Relaxed surfaces of GaCl3 (P21/c)

Miller indices refer to the conventional cell with roughly a = 8.4 Å, b = 5.2 Å, c = 10.4 Å, beta = 107.8°. A slab's termination, or an adsorbate's site, needn't be the most stable one. Unless it was free, the lattice is the bulk crystal's, which may come from another functional.

A (001) slab (36 Cl and 12 Ga atoms), relaxed in r2SCAN+rVV10 with the first 18 atoms held:
48
Lattice="5.2413 0 0 0 8.3573 0 0 0 42.7398" pbc="T T F"
Cl 3.943 0.515 16.055
Cl 1.323 3.117 16.828
Cl 4.073 5.572 17.777
Ga 5.236 3.648 18.407
Cl 1.338 8.117 18.433
Cl 3.904 2.298 19.378
Ga 0.005 6.767 19.404
Cl 1.168 4.842 20.034
Cl 3.918 7.297 20.983
Cl 1.298 1.542 21.756
Cl 3.788 3.997 22.705
Ga 2.626 2.072 23.336
Cl 1.283 6.542 23.362
Cl 3.958 0.723 24.307
Ga 2.616 5.192 24.332
Cl 1.453 3.267 24.963
Cl 3.943 5.722 25.912
Cl 1.323 8.324 26.685
Cl 1.247 6.32 7.004
Cl 4.058 0.385 8.026
Cl 1.305 2.903 8.627
Ga 5.227 6.835 8.615
Ga 0.009 1.564 9.618
Cl 3.907 5.476 9.553
Cl 1.152 8.003 10.23
Cl 3.944 2.105 11.188
Cl 1.31 4.703 11.951
Cl 3.778 7.147 12.887
Cl 1.3 1.322 13.544
Ga 2.628 5.24 13.513
Cl 3.95 3.897 14.468
Ga 2.621 8.335 14.499
Cl 1.47 6.428 15.124
Cl 4.091 2.411 27.616
Ga 0 0.505 28.241
Cl 1.329 4.942 28.271
Ga 0.007 3.599 29.227
Cl 3.92 7.517 29.196
Cl 1.158 1.693 29.853
Cl 3.93 4.137 30.788
Cl 1.324 6.734 31.552
Cl 3.773 0.836 32.509
Ga 2.63 7.276 33.122
Cl 1.286 3.363 33.187
Ga 2.606 2.004 34.125
Cl 3.925 5.936 34.112
Cl 1.437 0.097 34.714
Cl 3.868 2.52 35.735
